Relaxed structures: CsVBr6

In CsVBr6, every Cs atom was replaced by Na, K, Rb or Tl. Each began in the structure of CsVBr6, and the atoms and the lattice relaxed within its symmetry.

CsVBr6 (F-43m), relaxed in HSE06 (VASP):
{"group": "F-43m", "cell": {"a": 10.88}, "sites": [["Br", "24g", 0.0275, 0.25, 0.25], ["Cs", "4a", 0, 0, 0], ["V", "4c", 0.25, 0.25, 0.25]]}

CsVBr6 (F-43m), relaxed in PBEsol (GPAW):
{"group": "F-43m", "cell": {"a": 10.384}, "sites": [["Br", "24g", 0.0157, 0.25, 0.25], ["Cs", "4a", 0, 0, 0], ["V", "4c", 0.25, 0.25, 0.25]]}

CsVBr6 (F-43m), relaxed in LDA+U (Quantum ESPRESSO):
{"group": "F-43m", "cell": {"a": 10.011}, "sites": [["Br", "24g", 0.0089, 0.25, 0.25], ["Cs", "4a", 0, 0, 0], ["V", "4c", 0.25, 0.25, 0.25]]}

CsVBr6 (F-43m), relaxed in rSCAN (GPAW):
{"group": "F-43m", "cell": {"a": 10.626}, "sites": [["Br", "24g", 0.0201, 0.25, 0.25], ["Cs", "4a", 0, 0, 0], ["V", "4c", 0.25, 0.25, 0.25]]}

NaVBr6 (F-43m), unstable to distortion according to a learned potential, relaxed in PBEsol (GPAW):
{"group": "F-43m", "cell": {"a": 9.947}, "sites": [["Br", "24g", 0.0061, 0.25, 0.25], ["Na", "4a", 0, 0, 0], ["V", "4c", 0.25, 0.25, 0.25]]}

NaVBr6 (F-43m), unstable to distortion according to a learned potential, relaxed in r2SCAN (VASP):
{"group": "F-43m", "cell": {"a": 10.124}, "sites": [["Br", "24g", 0.0097, 0.25, 0.25], ["Na", "4a", 0, 0, 0], ["V", "4c", 0.25, 0.25, 0.25]]}

NaVBr6 (F-43m), unstable to distortion according to a learned potential, relaxed in LDA+U (Quantum ESPRESSO):
{"group": "F-43m", "cell": {"a": 9.716}, "sites": [["Br", "24g", 0.0026, 0.25, 0.25], ["Na", "4a", 0, 0, 0], ["V", "4c", 0.25, 0.25, 0.25]]}

NaVBr6 (F-43m), unstable to distortion according to a learned potential, relaxed in rSCAN (GPAW):
{"group": "F-43m", "cell": {"a": 10.129}, "sites": [["Br", "24g", 0.0096, 0.25, 0.25], ["Na", "4a", 0, 0, 0], ["V", "4c", 0.25, 0.25, 0.25]]}

KVBr6 (F-43m), relaxed in HSE06 (VASP):
{"group": "F-43m", "cell": {"a": 10.442}, "sites": [["Br", "24g", 0.0184, 0.25, 0.25], ["K", "4a", 0, 0, 0], ["V", "4c", 0.25, 0.25, 0.25]]}

KVBr6 (F-43m), relaxed in PBEsol (GPAW):
{"group": "F-43m", "cell": {"a": 10.08}, "sites": [["Br", "24g", 0.0089, 0.25, 0.25], ["K", "4a", 0, 0, 0], ["V", "4c", 0.25, 0.25, 0.25]]}

KVBr6 (F-43m), relaxed in LDA+U (Quantum ESPRESSO):
{"group": "F-43m", "cell": {"a": 9.782}, "sites": [["Br", "24g", 0.0039, 0.25, 0.25], ["K", "4a", 0, 0, 0], ["V", "4c", 0.25, 0.25, 0.25]]}

KVBr6 (F-43m), relaxed in rSCAN (GPAW):
{"group": "F-43m", "cell": {"a": 10.256}, "sites": [["Br", "24g", 0.0122, 0.25, 0.25], ["K", "4a", 0, 0, 0], ["V", "4c", 0.25, 0.25, 0.25]]}

RbVBr6 (F-43m), relaxed in PBEsol (GPAW):
{"group": "F-43m", "cell": {"a": 10.183}, "sites": [["Br", "24g", 0.0112, 0.25, 0.25], ["Rb", "4a", 0, 0, 0], ["V", "4c", 0.25, 0.25, 0.25]]}

RbVBr6 (F-43m), relaxed in r2SCAN (VASP):
{"group": "F-43m", "cell": {"a": 10.383}, "sites": [["Br", "24g", 0.0151, 0.25, 0.25], ["Rb", "4a", 0, 0, 0], ["V", "4c", 0.25, 0.25, 0.25]]}

RbVBr6 (F-43m), relaxed in LDA+U (Quantum ESPRESSO):
{"group": "F-43m", "cell": {"a": 9.866}, "sites": [["Br", "24g", 0.0056, 0.25, 0.25], ["Rb", "4a", 0, 0, 0], ["V", "4c", 0.25, 0.25, 0.25]]}

RbVBr6 (F-43m), relaxed in rSCAN (GPAW):
{"group": "F-43m", "cell": {"a": 10.377}, "sites": [["Br", "24g", 0.0148, 0.25, 0.25], ["Rb", "4a", 0, 0, 0], ["V", "4c", 0.25, 0.25, 0.25]]}

TlVBr6 (F-43m), unstable to distortion according to a learned potential, relaxed in PBEsol (GPAW):
{"group": "F-43m", "cell": {"a": 9.979}, "sites": [["Br", "24g", 0.0071, 0.25, 0.25], ["Tl", "4a", 0, 0, 0], ["V", "4c", 0.25, 0.25, 0.25]]}

TlVBr6 (F-43m), unstable to distortion according to a learned potential, relaxed in r2SCAN (VASP):
{"group": "F-43m", "cell": {"a": 10.208}, "sites": [["Br", "24g", 0.0116, 0.25, 0.25], ["Tl", "4a", 0, 0, 0], ["V", "4c", 0.25, 0.25, 0.25]]}

TlVBr6 (F-43m), unstable to distortion according to a learned potential, relaxed in LDA+U (Quantum ESPRESSO):
{"group": "F-43m", "cell": {"a": 9.747}, "sites": [["Br", "24g", 0.0036, 0.25, 0.25], ["Tl", "4a", 0, 0, 0], ["V", "4c", 0.25, 0.25, 0.25]]}

TlVBr6 (F-43m), unstable to distortion according to a learned potential, relaxed in rSCAN (GPAW):
{"group": "F-43m", "cell": {"a": 10.199}, "sites": [["Br", "24g", 0.0112, 0.25, 0.25], ["Tl", "4a", 0, 0, 0], ["V", "4c", 0.25, 0.25, 0.25]]}

RbVBr6 (F-43m), held on the lattice of CsVBr6, relaxed in HSE06 (VASP):
{"group": "F-43m", "cell": {"a": 10.87}, "sites": [["Br", "24g", 0.0272, 0.25, 0.25], ["Rb", "4a", 0, 0, 0], ["V", "4c", 0.25, 0.25, 0.25]]}

RbVBr6 (F-43m), held on the lattice of CsVBr6, relaxed in PBEsol (GPAW):
{"group": "F-43m", "cell": {"a": 10.384}, "sites": [["Br", "24g", 0.0155, 0.25, 0.25], ["Rb", "4a", 0, 0, 0], ["V", "4c", 0.25, 0.25, 0.25]]}

RbVBr6 (F-43m), held on the lattice of CsVBr6, relaxed in r2SCAN (VASP):
{"group": "F-43m", "cell": {"a": 10.623}, "sites": [["Br", "24g", 0.0201, 0.25, 0.25], ["Rb", "4a", 0, 0, 0], ["V", "4c", 0.25, 0.25, 0.25]]}

RbVBr6 (F-43m), held on the lattice of CsVBr6, relaxed in LDA+U (Quantum ESPRESSO):
{"group": "F-43m", "cell": {"a": 10.01}, "sites": [["Br", "24g", 0.0086, 0.25, 0.25], ["Rb", "4a", 0, 0, 0], ["V", "4c", 0.25, 0.25, 0.25]]}

RbVBr6 (F-43m), held on the lattice of CsVBr6, relaxed in rSCAN (GPAW):
{"group": "F-43m", "cell": {"a": 10.627}, "sites": [["Br", "24g", 0.02, 0.25, 0.25], ["Rb", "4a", 0, 0, 0], ["V", "4c", 0.25, 0.25, 0.25]]}
